Relaxed structures from a DFT study of N on C's site at the C core of the basal 30° Shockley partial in SiC (P63mc)

They can include metastable forms and reference structures, such as a clean host or a free molecule. Learned potentials proposed many of the starting structures, and made any amorphous part.

The defect in the dipole's cell (C447NSi448, charge +1), relaxed in r2SCAN:
896
Lattice="19.1785 -20.1684 -0.681 18.2296 20.1684 0.7312 0 0 12.3107" pbc="T T T"
Si 20.817 -2.2 0.134
C 15.372 -0.331 0.069
Si 11.823 0.275 0.071
C 17.27 -17.957 0.188
Si 20.84 -17.334 0.193
C 20.889 -15.443 0.248
C 20.897 -5.352 0.242
Si 19.104 -4.729 0.228
C 19.053 -2.833 0.156
C 24.44 -2.797 0.189
Si 15.48 -2.22 0.185
Si 26.219 -2.156 0.213
C 15.553 -15.434 0.282
Si 19.116 -14.809 0.257
C 19.142 -12.914 0.289
C 24.5 -12.925 0.314
Si 15.587 -12.285 0.322
Si 20.927 -12.29 0.29
C 15.592 -10.402 0.322
C 20.933 -10.398 0.301
Si 17.369 -9.77 0.3
Si 22.714 -9.764 0.323
C 17.361 -7.878 0.283
C 22.706 -7.861 0.317
Si 15.58 -7.258 0.297
Si 20.918 -7.245 0.283
C 15.558 -5.373 0.268
Si 13.777 -4.75 0.308
Si 24.474 -4.7 0.279
C 13.728 -2.858 0.265
C 13.806 -12.902 0.362
C 10.257 -10.388 0.426
C 26.288 -10.404 0.384
Si 12.037 -9.77 0.374
Si 28.071 -9.772 0.45
C 12.033 -7.888 0.355
Si 10.256 -7.274 0.414
Si 26.285 -7.218 0.391
C 10.253 -5.397 0.422
C 26.281 -5.302 0.358
Si 10.234 -2.327 0.439
C 10.237 -0.504 0.443
C 28.067 -7.857 0.475
Si 8.476 -4.784 0.508
Si 29.895 -4.706 0.538
C 31.672 -5.35 0.593
C 8.477 -2.914 0.566
C 29.935 -2.801 0.594
C 3.226 -2.842 0.666
Si 5.008 -2.22 0.653
Si 31.753 -2.196 0.683
C 5.1 -0.326 0.742
C 31.869 -0.298 0.827
Si 3.34 0.311 0.771
Si 8.636 0.274 0.758
Si 35.423 0.321 0.834
Si 30.147 0.359 0.891
C 3.431 2.201 0.873
Si 7.042 2.801 0.949
C 8.827 2.141 1.014
C 30.206 2.246 1.02
Si 33.744 2.848 0.957
C 7.084 4.694 1
Si 5.301 5.341 0.966
Si 7.111 7.859 1.041
Si 28.493 2.971 1.144
Si 10.695 5.293 1.123
Si 32.021 5.379 1.066
C 10.689 7.209 1.123
C 28.487 4.819 1.164
Si 26.708 5.425 1.244
C 26.709 7.298 1.233
Si 12.472 7.85 1.204
Si 28.488 7.91 1.172
C 12.464 9.752 1.214
Si 24.927 10.404 1.227
C 24.93 12.285 1.222
Si 12.473 12.92 1.245
C 24.994 2.259 1.323
C 12.496 4.68 1.256
C 23.181 4.756 1.324
Si 16.075 5.348 1.325
Si 21.4 5.376 1.343
C 16.052 7.245 1.282
C 21.384 7.266 1.31
Si 17.827 7.876 1.303
Si 23.153 7.901 1.285
C 17.818 9.765 1.292
C 23.15 9.779 1.266
Si 14.248 10.388 1.26
Si 19.596 10.4 1.292
C 14.253 12.29 1.28
C 19.603 12.293 1.3
Si 17.828 12.915 1.308
Si 23.16 12.912 1.27
C 17.852 14.805 1.338
C 23.177 14.795 1.301
Si 16.082 15.437 1.336
Si 21.413 15.433 1.337
C 14.339 2.187 1.42
C 19.705 2.216 1.428
Si 12.519 2.782 1.352
Si 17.914 2.836 1.425
Si 23.213 2.872 1.376
C 17.865 4.725 1.357
C 16.132 17.334 1.396
Si 17.924 17.964 1.415
C 23.352 -0.297 1.535
Si 19.801 0.321 1.533
Si 25.069 0.37 1.457
C 18.002 19.859 1.493
C 18.053 -0.322 1.567
Si 14.462 0.296 1.599
C 19.932 -17.959 1.718
Si 18.17 -17.328 1.736
C 16.391 -2.846 1.724
C 21.733 -2.821 1.695
Si 18.147 -2.21 1.681
Si 23.501 -2.185 1.693
C 12.696 -0.359 1.698
C 18.216 -15.439 1.791
Si 16.449 -14.803 1.821
Si 21.791 -14.813 1.797
C 21.817 -12.914 1.828
Si 18.253 -12.289 1.832
C 18.26 -10.401 1.838
Si 20.039 -9.768 1.837
C 14.698 -7.884 1.846
C 20.031 -7.871 1.823
Si 18.247 -7.253 1.815
C 18.225 -5.364 1.778
C 23.582 -5.334 1.819
Si 16.44 -4.739 1.789
Si 21.781 -4.719 1.775
C 27.201 -2.73 1.824
Si 12.836 -2.242 1.812
C 16.471 -12.912 1.852
Si 12.925 -12.272 1.912
Si 23.606 -12.293 1.851
C 12.928 -10.397 1.904
C 23.609 -10.396 1.869
Si 14.704 -9.772 1.865
Si 25.393 -9.763 1.913
C 25.388 -7.849 1.92
Si 12.918 -7.271 1.883
Si 23.597 -7.233 1.861
C 12.904 -5.391 1.867
Si 27.189 -4.668 1.905
Si 9.365 -9.77 1.973
C 9.364 -7.895 1.959
Si 7.589 -7.276 2.025
Si 28.966 -7.229 2.032
C 28.975 -5.319 2.047
Si 11.125 -4.781 1.959
C 11.094 -2.889 1.99
C 7.595 -5.404 2.052
Si 5.835 -4.751 2.111
Si 7.644 -2.255 2.141
Si 29.037 -2.177 2.129
Si 32.582 -4.725 2.155
C 5.865 -2.859 2.175
C 32.629 -2.824 2.22
Si 2.351 -2.208 2.216
Si 34.432 -2.202 2.261
C 7.743 -0.36 2.267
C 2.426 -0.313 2.289
Si 0.671 0.319 2.312
Si 5.989 0.294 2.308
C 29.227 -0.287 2.409
C 34.516 -0.306 2.359
Si 32.762 0.332 2.392
Si 4.338 2.826 2.434
Si 27.609 0.55 2.49
C 6.112 2.183 2.453
C 32.845 2.22 2.49
C 4.39 4.718 2.489
Si 9.775 2.734 2.63
Si 31.1 2.869 2.562
C 9.79 4.65 2.631
C 31.125 4.752 2.611
Si 7.999 5.312 2.563
C 8.007 7.223 2.586
C 27.607 2.36 2.701
Si 29.372 5.421 2.693
C 29.376 7.295 2.702
Si 9.793 7.848 2.653
C 9.787 9.755 2.679
Si 11.57 10.39 2.744
Si 25.834 2.93 2.834
C 25.825 4.794 2.802
Si 13.394 5.327 2.796
Si 24.049 5.403 2.848
C 13.375 7.229 2.758
C 18.721 7.255 2.849
C 24.043 7.284 2.822
Si 15.154 7.865 2.809
Si 20.492 7.887 2.846
Si 25.816 7.908 2.778
C 15.144 9.759 2.805
C 20.486 9.772 2.83
C 25.815 9.78 2.759
Si 16.925 10.394 2.828
Si 22.262 10.405 2.81
C 11.569 12.3 2.77
C 16.931 12.291 2.842
C 22.268 12.292 2.811
Si 15.153 12.914 2.829
Si 20.496 12.916 2.839
C 11.602 2.131 2.891
C 22.355 2.231 2.934
Si 15.238 2.823 2.946
C 15.191 4.713 2.865
C 20.527 4.737 2.894
Si 18.743 5.362 2.889
C 15.177 14.808 2.859
C 20.517 14.803 2.87
Si 18.75 15.436 2.887
C 18.796 17.331 2.944
C 26.046 -0.254 3.019
C 17.039 2.206 2.974
Si 20.572 2.849 2.954
C 15.415 -0.336 3.128
C 20.7 -0.312 3.092
Si 17.154 0.311 3.087
Si 22.442 0.337 3.053
C 19.051 -2.834 3.235
Si 20.813 -2.2 3.213
C 17.269 -17.956 3.265
Si 20.834 -17.331 3.272
C 20.886 -15.44 3.326
Si 19.114 -14.807 3.335
C 15.568 -5.379 3.344
C 20.897 -5.353 3.32
Si 19.104 -4.73 3.306
C 13.755 -2.874 3.331
C 24.446 -2.789 3.267
Si 15.498 -2.224 3.255
Si 26.231 -2.139 3.295
Si 11.787 0.246 3.278
C 15.553 -15.433 3.359
C 13.806 -12.903 3.439
C 19.14 -12.913 3.367
C 24.499 -12.922 3.392
Si 15.587 -12.287 3.399
Si 20.925 -12.289 3.368
C 15.593 -10.405 3.398
C 20.932 -10.398 3.379
Si 17.371 -9.772 3.378
Si 22.714 -9.764 3.401
C 12.034 -7.896 3.432
C 17.364 -7.88 3.36
C 22.706 -7.862 3.395
Si 15.585 -7.263 3.374
Si 20.918 -7.245 3.361
C 26.281 -5.302 3.436
Si 13.789 -4.763 3.383
Si 24.476 -4.696 3.358
C 10.256 -10.389 3.504
C 26.288 -10.403 3.462
Si 12.037 -9.775 3.451
Si 28.071 -9.771 3.527
Si 10.252 -7.293 3.489
Si 26.284 -7.217 3.469
C 10.246 -5.429 3.498
C 28.067 -7.856 3.552
Si 8.476 -4.793 3.589
Si 29.892 -4.702 3.62
Si 10.232 -2.328 3.604
C 31.67 -5.348 3.671
C 8.473 -2.92 3.655
C 3.214 -2.845 3.741
C 29.929 -2.796 3.681
Si 4.99 -2.22 3.729
Si 31.746 -2.19 3.765
C 5.057 -0.325 3.812
Si 3.315 0.314 3.844
C 31.844 -0.292 3.915
Si 8.579 0.261 3.868
Si 35.423 0.322 3.909
Si 30.098 0.366 3.998
C 3.421 2.205 3.951
Si 7.03 2.804 4.029
Si 33.743 2.849 4.034
Si 5.298 5.344 4.044
C 8.807 2.138 4.095
C 30.2 2.246 4.101
C 7.08 4.697 4.078
Si 32.021 5.378 4.144
Si 7.111 7.86 4.119
C 10.213 -0.512 4.152
Si 28.476 2.937 4.235
C 28.482 4.803 4.242
Si 10.7 5.298 4.198
C 10.691 7.212 4.201
Si 28.486 7.91 4.25
C 12.503 4.686 4.326
Si 26.708 5.421 4.322
C 26.708 7.296 4.311
Si 12.473 7.851 4.282
C 12.465 9.753 4.292
C 23.149 9.778 4.344
Si 14.249 10.389 4.338
Si 24.926 10.402 4.306
C 24.929 12.281 4.302
Si 12.472 12.921 4.323
Si 23.158 12.91 4.347
C 24.993 2.262 4.397
Si 12.536 2.792 4.417
C 17.865 4.725 4.436
C 23.18 4.755 4.402
Si 16.075 5.348 4.403
Si 21.4 5.376 4.421
C 16.052 7.245 4.36
C 21.383 7.266 4.387
Si 17.827 7.876 4.381
Si 23.151 7.9 4.363
C 17.818 9.765 4.369
Si 19.596 10.4 4.37
C 14.252 12.291 4.358
C 19.604 12.293 4.378
Si 17.828 12.915 4.385
C 17.852 14.805 4.416
C 23.172 14.791 4.378
Si 16.082 15.437 4.414
Si 21.408 15.431 4.415
Si 25.094 0.374 4.524
C 14.359 2.189 4.49
C 19.706 2.216 4.508
Si 17.915 2.836 4.504
Si 23.216 2.87 4.453
C 16.131 17.334 4.473
Si 17.923 17.964 4.492
C 23.357 -0.29 4.596
Si 19.799 0.321 4.616
C 18.001 19.859 4.57
C 12.85 -0.372 4.731
C 18.05 -0.32 4.652
Si 14.539 0.295 4.652
C 19.93 -17.959 4.797
Si 18.168 -17.328 4.814
C 16.392 -2.845 4.806
C 21.732 -2.82 4.771
Si 18.148 -2.21 4.762
Si 23.501 -2.178 4.767
C 18.215 -15.439 4.869
Si 16.448 -14.803 4.899
Si 21.789 -14.81 4.876
C 16.47 -12.912 4.931
C 21.817 -12.913 4.906
Si 18.252 -12.289 4.911
Si 23.606 -12.294 4.929
C 18.26 -10.402 4.916
C 23.61 -10.396 4.947
Si 14.709 -9.777 4.943
Si 20.039 -9.768 4.916
C 14.708 -7.896 4.923
C 20.031 -7.872 4.902
Si 18.248 -7.254 4.893
Si 23.597 -7.233 4.938
C 12.931 -5.424 4.941
C 18.226 -5.365 4.857
C 23.582 -5.336 4.895
Si 16.441 -4.74 4.868
Si 21.782 -4.718 4.852
C 27.195 -2.734 4.902
Si 12.878 -2.266 4.873
Si 12.925 -12.272 4.989
C 12.929 -10.398 4.983
Si 25.394 -9.762 4.992
C 9.363 -7.896 5.042
C 25.388 -7.848 4.998
Si 12.932 -7.289 4.959
Si 11.156 -4.843 5.018
Si 27.188 -4.665 4.984
C 11.172 -3.015 5.022
Si 9.364 -9.772 5.054
Si 7.588 -7.277 5.104
Si 28.966 -7.229 5.109
C 7.59 -5.405 5.13
C 28.973 -5.32 5.125
Si 5.828 -4.755 5.187
Si 32.583 -4.725 5.232
C 5.841 -2.869 5.248
Si 7.601 -2.251 5.208
Si 29.02 -2.152 5.216
C 32.633 -2.826 5.295
Si 2.349 -2.208 5.296
Si 34.434 -2.202 5.337
C 7.608 -0.359 5.318
C 2.424 -0.312 5.375
C 34.522 -0.306 5.432
Si 0.668 0.319 5.394
Si 5.921 0.303 5.38
C 29.154 -0.26 5.498
Si 32.771 0.333 5.462
C 6.097 2.189 5.53
Si 4.33 2.832 5.513
C 32.846 2.222 5.566
Si 31.099 2.869 5.637
C 4.387 4.722 5.566
Si 8.003 5.309 5.638
Si 9.798 2.736 5.688
C 9.797 4.651 5.703
C 31.126 4.753 5.688
C 8.008 7.222 5.663
Si 9.793 7.848 5.73
C 27.588 2.373 5.778
Si 29.372 5.424 5.763
C 13.374 7.228 5.837
C 29.376 7.297 5.777
C 9.787 9.755 5.756
C 25.815 9.779 5.837
Si 11.57 10.39 5.822
C 11.569 12.3 5.847
C 10.245 -0.519 5.904
C 11.64 2.151 5.946
Si 25.833 2.934 5.906
C 15.191 4.712 5.945
C 25.82 4.799 5.88
Si 13.394 5.324 5.876
Si 24.048 5.404 5.925
C 18.721 7.255 5.927
C 24.041 7.286 5.9
Si 15.153 7.864 5.887
Si 20.492 7.886 5.924
Si 25.815 7.908 5.856
C 15.144 9.758 5.883
C 20.486 9.771 5.908
Si 16.925 10.394 5.906
Si 22.262 10.404 5.888
C 16.932 12.291 5.919
C 22.268 12.292 5.891
Si 15.153 12.914 5.907
Si 20.495 12.916 5.918
C 15.178 14.808 5.937
C 20.517 14.802 5.949
C 22.359 2.23 6.013
Si 15.238 2.823 6.025
Si 20.575 2.849 6.033
C 20.528 4.736 5.972
Si 18.744 5.361 5.967
Si 18.749 15.436 5.965
C 18.794 17.331 6.023
C 25.948 -0.285 6.061
Si 22.452 0.337 6.124
Si 27.587 0.556 6.136
C 17.039 2.206 6.055
C 15.41 -0.332 6.228
C 20.707 -0.311 6.171
Si 11.876 0.26 6.178
Si 17.152 0.311 6.181
C 17.269 -17.957 6.344
C 19.053 -2.834 6.315
C 24.431 -2.8 6.344
Si 15.5 -2.221 6.34
Si 20.815 -2.2 6.291
Si 20.834 -17.331 6.351
C 15.552 -15.434 6.438
C 20.886 -15.441 6.404
Si 19.114 -14.808 6.414
C 19.141 -12.913 6.445
Si 20.926 -12.29 6.447
C 17.364 -7.88 6.439
Si 20.918 -7.245 6.439
C 15.568 -5.378 6.424
C 20.897 -5.354 6.398
Si 19.105 -4.729 6.384
Si 24.471 -4.7 6.435
C 13.756 -2.87 6.417
Si 26.206 -2.143 6.359
C 13.805 -12.903 6.518
C 24.502 -12.927 6.469
Si 15.586 -12.287 6.479
C 15.593 -10.404 6.479
C 20.932 -10.398 6.458
C 26.288 -10.404 6.54
Si 12.038 -9.774 6.53
Si 17.371 -9.772 6.457
Si 22.714 -9.765 6.479
C 12.034 -7.894 6.51
C 22.706 -7.862 6.473
Si 15.585 -7.262 6.452
Si 26.284 -7.216 6.547
C 26.28 -5.301 6.515
Si 13.789 -4.761 6.461
Si 10.257 -2.324 6.489
C 10.257 -10.39 6.584
Si 28.071 -9.771 6.605
C 28.067 -7.856 6.63
Si 10.253 -7.288 6.571
C 10.25 -5.421 6.574
C 31.672 -5.35 6.748
Si 8.481 -4.783 6.654
Si 29.896 -4.702 6.694
C 8.489 -2.905 6.696
C 3.215 -2.845 6.822
C 29.938 -2.8 6.75
Si 4.992 -2.22 6.809
Si 31.754 -2.193 6.838
Si 8.663 0.24 6.766
C 5.057 -0.327 6.908
Si 3.317 0.314 6.934
C 31.878 -0.296 6.982
Si 35.421 0.322 6.989
C 3.422 2.204 7.031
Si 30.145 0.348 7.054
C 8.849 2.112 7.148
Si 7.05 2.785 7.096
Si 33.742 2.848 7.112
Si 5.304 5.337 7.12
C 30.202 2.244 7.175
C 7.091 4.684 7.152
Si 32.02 5.378 7.222
Si 7.112 7.858 7.196
Si 28.483 2.976 7.296
C 28.49 4.828 7.318
Si 10.699 5.296 7.276
C 10.691 7.211 7.279
Si 28.487 7.908 7.328
C 12.499 4.682 7.409
Si 26.709 5.426 7.398
C 16.052 7.245 7.438
C 26.708 7.299 7.388
Si 12.473 7.851 7.36
Si 23.152 7.9 7.441
C 12.465 9.753 7.37
C 17.818 9.765 7.447
C 23.15 9.778 7.423
Si 14.249 10.388 7.415
Si 19.596 10.4 7.448
Si 24.926 10.403 7.385
C 14.253 12.291 7.435
C 24.929 12.283 7.382
Si 12.473 12.921 7.401
Si 23.158 12.91 7.427
C 24.999 2.254 7.477
Si 12.529 2.785 7.495
Si 23.221 2.868 7.532
C 17.865 4.725 7.514
C 23.182 4.754 7.48
Si 16.075 5.348 7.482
Si 21.402 5.375 7.5
C 21.384 7.265 7.466
Si 17.827 7.876 7.459
C 19.603 12.293 7.456
Si 17.828 12.915 7.464
C 17.852 14.805 7.495
C 23.173 14.792 7.458
Si 16.081 15.437 7.492
Si 21.409 15.431 7.494
Si 25.071 0.356 7.605
C 14.346 2.189 7.569
C 19.706 2.216 7.587
Si 17.915 2.837 7.583
C 16.13 17.334 7.551
Si 17.922 17.964 7.572
C 18.056 -0.321 7.734
C 23.345 -0.298 7.692
Si 14.47 0.296 7.732
Si 19.804 0.321 7.696
C 18 19.859 7.652
Si 18.148 -2.21 7.842
Si 23.499 -2.184 7.848
C 12.707 -0.356 7.798
C 19.932 -17.96 7.876
Si 18.169 -17.328 7.892
C 18.215 -15.44 7.947
C 18.226 -5.364 7.935
Si 16.44 -4.738 7.947
Si 21.781 -4.72 7.931
C 16.392 -2.845 7.887
C 21.73 -2.823 7.852
Si 12.844 -2.241 7.939
Si 16.448 -14.804 7.977
Si 21.794 -14.815 7.952
C 16.471 -12.912 8.009
C 21.819 -12.916 7.983
Si 18.253 -12.289 7.989
Si 23.608 -12.297 8.006
C 18.26 -10.401 7.995
C 23.61 -10.398 8.025
Si 14.704 -9.771 8.021
Si 20.039 -9.768 7.994
C 14.698 -7.883 8
C 20.031 -7.872 7.98
Si 12.918 -7.268 8.036
Si 18.247 -7.253 7.971
Si 23.597 -7.233 8.017
C 12.904 -5.387 8.017
C 23.582 -5.335 7.976
C 27.206 -2.721 7.974
Si 12.925 -12.271 8.069
C 12.928 -10.396 8.062
Si 9.365 -9.769 8.132
Si 25.394 -9.763 8.069
C 9.364 -7.893 8.12
C 25.388 -7.849 8.075
Si 11.128 -4.768 8.086
Si 27.191 -4.66 8.059
C 11.097 -2.869 8.075
Si 7.591 -7.27 8.181
Si 28.966 -7.228 8.186
C 7.6 -5.393 8.205
C 28.975 -5.318 8.202
Si 5.838 -4.748 8.262
Si 32.583 -4.725 8.311
C 5.87 -2.858 8.32
Si 7.65 -2.248 8.267
Si 29.051 -2.164 8.29
C 32.631 -2.825 8.376
Si 2.351 -2.208 8.375
Si 34.433 -2.202 8.418
C 7.775 -0.36 8.35
Si 6.011 0.289 8.432
C 2.425 -0.313 8.458
C 34.52 -0.306 8.516
Si 0.67 0.319 8.474
Si 32.768 0.331 8.547
Si 27.637 0.551 8.51
C 29.274 -0.293 8.596
C 6.125 2.175 8.602
C 32.846 2.22 8.645
Si 4.346 2.821 8.587
C 4.395 4.713 8.643
Si 31.099 2.867 8.713
Si 8.004 5.305 8.714
C 8.008 7.218 8.74
Si 9.792 2.728 8.764
C 9.794 4.644 8.779
C 31.125 4.752 8.767
Si 29.372 5.423 8.848
Si 9.793 7.846 8.808
C 9.787 9.754 8.834
C 27.621 2.369 8.862
C 13.374 7.229 8.914
C 29.376 7.296 8.86
Si 25.817 7.908 8.934
C 25.816 9.78 8.916
Si 11.57 10.389 8.899
C 11.569 12.299 8.925
C 11.612 2.13 9.032
Si 25.852 2.925 8.983
C 15.189 4.711 9.021
C 25.828 4.793 8.956
Si 13.393 5.326 8.953
Si 18.743 5.361 9.045
Si 24.052 5.401 9.002
C 18.721 7.255 9.005
C 24.044 7.284 8.978
Si 15.153 7.864 8.965
Si 20.492 7.886 9.002
C 15.143 9.758 8.961
C 20.486 9.771 8.986
Si 16.925 10.394 8.984
Si 22.262 10.405 8.966
C 16.931 12.291 8.997
C 22.268 12.292 8.969
Si 15.153 12.914 8.984
Si 20.495 12.916 8.996
C 15.178 14.808 9.015
C 20.517 14.803 9.028
Si 18.75 15.436 9.043
C 17.034 2.205 9.131
C 22.359 2.23 9.092
Si 15.234 2.821 9.102
Si 20.574 2.849 9.111
C 20.528 4.736 9.05
C 18.796 17.331 9.101
C 26.062 -0.246 9.165
Si 17.138 0.31 9.248
Si 22.45 0.337 9.21
C 15.385 -0.333 9.289
C 20.705 -0.311 9.256
Si 11.785 0.248 9.318
C 17.27 -17.957 9.421
Si 20.841 -17.335 9.427
C 19.051 -2.833 9.395
C 24.45 -2.788 9.42
Si 15.484 -2.22 9.413
Si 20.815 -2.2 9.371
Si 26.235 -2.125 9.44
C 15.553 -15.434 9.515
C 20.89 -15.444 9.481
Si 19.116 -14.81 9.491
C 19.142 -12.914 9.522
C 24.503 -12.93 9.547
Si 20.927 -12.291 9.523
C 20.932 -10.399 9.535
Si 17.369 -9.77 9.534
C 17.361 -7.878 9.516
Si 15.581 -7.258 9.53
Si 20.918 -7.245 9.518
C 15.56 -5.373 9.5
C 20.896 -5.353 9.477
Si 13.779 -4.75 9.537
Si 19.104 -4.729 9.463
Si 24.479 -4.693 9.511
C 13.733 -2.859 9.487
C 13.806 -12.902 9.596
Si 15.587 -12.285 9.555
C 15.592 -10.401 9.555
C 26.288 -10.405 9.617
Si 12.037 -9.768 9.607
Si 22.714 -9.765 9.556
C 12.033 -7.886 9.588
C 22.706 -7.863 9.551
Si 10.255 -7.273 9.643
Si 26.285 -7.216 9.623
C 10.253 -5.397 9.645
C 26.283 -5.3 9.59
N 10.239 -0.508 9.605
C 10.257 -10.387 9.661
Si 28.071 -9.772 9.682
C 28.067 -7.857 9.707
Si 8.486 -4.769 9.736
Si 10.243 -2.271 9.651
C 31.672 -5.351 9.826
Si 29.895 -4.706 9.775
C 8.494 -2.883 9.789
C 29.936 -2.805 9.838
C 3.227 -2.842 9.897
Si 5.011 -2.22 9.881
Si 31.752 -2.191 9.922
Si 8.687 0.231 9.929
C 5.107 -0.327 9.966
Si 3.344 0.311 10.001
C 31.865 -0.295 10.078
Si 35.425 0.321 10.068
Si 30.122 0.357 10.134
C 3.434 2.2 10.106
C 8.854 2.102 10.233
Si 7.056 2.78 10.176
Si 33.744 2.848 10.189
C 7.094 4.679 10.231
Si 5.307 5.334 10.198
C 30.211 2.241 10.259
Si 32.022 5.379 10.299
Si 7.112 7.857 10.273
Si 28.489 2.937 10.374
C 28.486 4.803 10.402
Si 10.697 5.293 10.353
C 10.689 7.209 10.356
Si 12.472 7.849 10.437
Si 28.487 7.911 10.406
C 12.464 9.752 10.447
C 12.498 4.682 10.482
Si 26.712 5.42 10.475
C 16.051 7.244 10.515
C 21.385 7.266 10.543
C 26.71 7.296 10.466
Si 17.826 7.876 10.537
Si 23.153 7.9 10.518
C 17.817 9.765 10.525
C 23.151 9.779 10.5
Si 14.248 10.387 10.493
Si 19.596 10.4 10.526
Si 24.927 10.405 10.461
C 14.253 12.29 10.513
C 19.603 12.293 10.534
C 24.93 12.286 10.457
Si 12.473 12.919 10.478
Si 17.828 12.915 10.541
Si 23.16 12.913 10.503
C 23.177 14.796 10.533
C 14.344 2.189 10.647
C 25.002 2.266 10.552
Si 12.526 2.788 10.574
Si 23.22 2.871 10.607
C 17.863 4.724 10.591
C 23.183 4.755 10.557
Si 16.073 5.347 10.559
Si 21.402 5.376 10.576
C 17.853 14.805 10.572
Si 16.082 15.437 10.569
Si 21.413 15.434 10.57
C 16.132 17.333 10.63
Si 17.924 17.963 10.65
Si 25.117 0.382 10.663
C 19.702 2.215 10.664
Si 17.911 2.835 10.66
C 18.003 19.859 10.73
C 18.039 -0.321 10.809
C 23.379 -0.289 10.761
Si 14.479 0.296 10.809
Si 19.794 0.32 10.773
C 21.738 -2.819 10.927
Si 18.14 -2.209 10.918
Si 23.509 -2.179 10.921
C 12.743 -0.356 10.873
C 19.936 -17.961 10.952
Si 18.171 -17.33 10.969
C 18.217 -15.44 11.024
Si 21.794 -14.815 11.03
Si 18.245 -7.252 11.049
C 18.221 -5.363 11.013
Si 16.434 -4.736 11.024
Si 21.784 -4.718 11.008
C 16.38 -2.842 10.963
Si 12.844 -2.241 11.03
Si 16.449 -14.804 11.054
C 16.471 -12.912 11.086
C 21.819 -12.916 11.061
Si 12.925 -12.27 11.145
Si 18.253 -12.289 11.066
Si 23.608 -12.296 11.083
C 12.927 -10.394 11.138
C 18.259 -10.401 11.072
C 23.61 -10.397 11.101
Si 14.705 -9.77 11.098
Si 20.039 -9.768 11.071
Si 25.394 -9.763 11.146
C 14.698 -7.884 11.078
C 20.029 -7.871 11.057
Si 12.921 -7.268 11.115
Si 23.598 -7.233 11.092
C 12.909 -5.391 11.097
C 23.584 -5.334 11.05
Si 27.188 -4.666 11.136
C 27.198 -2.731 11.057
Si 9.367 -9.764 11.208
C 9.367 -7.884 11.195
C 25.389 -7.849 11.152
Si 11.134 -4.78 11.17
C 11.11 -2.907 11.17
Si 7.591 -7.269 11.255
Si 28.966 -7.231 11.264
C 7.599 -5.394 11.279
C 28.973 -5.323 11.28
Si 5.837 -4.748 11.341
Si 32.584 -4.726 11.388
C 5.867 -2.859 11.402
Si 7.642 -2.248 11.366
Si 29.024 -2.166 11.363
C 32.635 -2.828 11.453
Si 2.358 -2.208 11.45
Si 34.435 -2.203 11.494
C 7.757 -0.359 11.46
C 2.441 -0.313 11.528
Si 0.679 0.317 11.548
Si 6.005 0.294 11.526
C 29.169 -0.268 11.641
C 34.525 -0.307 11.593
Si 32.777 0.332 11.618
C 6.123 2.18 11.683
C 32.85 2.22 11.724
Si 4.346 2.823 11.665
C 4.394 4.714 11.721
Si 31.106 2.87 11.788
C 31.127 4.753 11.844
Si 8.002 5.307 11.794
C 8.008 7.22 11.818
C 27.596 2.361 11.938
Si 9.793 2.729 11.853
C 9.793 4.646 11.86
Si 29.374 5.424 11.919
C 29.377 7.296 11.934
Si 9.792 7.846 11.886
C 9.787 9.753 11.911
C 25.825 4.797 12.036
Si 13.389 5.321 12.032
C 13.373 7.226 11.992
Si 15.152 7.863 12.042
Si 25.818 7.91 12.01
C 15.143 9.757 12.038
C 25.818 9.782 11.992
Si 11.569 10.389 11.977
Si 22.262 10.406 12.043
C 11.569 12.299 12.003
C 22.269 12.294 12.045
C 11.624 2.154 12.108
Si 25.83 2.935 12.064
C 15.187 4.71 12.1
C 20.528 4.736 12.127
Si 18.744 5.361 12.122
Si 24.049 5.404 12.08
C 18.721 7.255 12.082
C 24.044 7.286 12.055
Si 20.493 7.887 12.079
C 20.486 9.772 12.063
Si 16.925 10.393 12.061
C 16.931 12.29 12.075
Si 15.153 12.913 12.062
Si 20.496 12.917 12.073
C 15.178 14.807 12.092
C 20.519 14.804 12.104
Si 18.752 15.437 12.12
Si 27.615 0.552 12.155
C 17.03 2.205 12.21
C 22.36 2.231 12.166
Si 15.229 2.82 12.182
Si 20.574 2.849 12.186
C 18.8 17.332 12.178
C 20.711 -0.311 12.324
C 25.991 -0.277 12.253
Si 17.131 0.31 12.332
Si 22.457 0.338 12.278
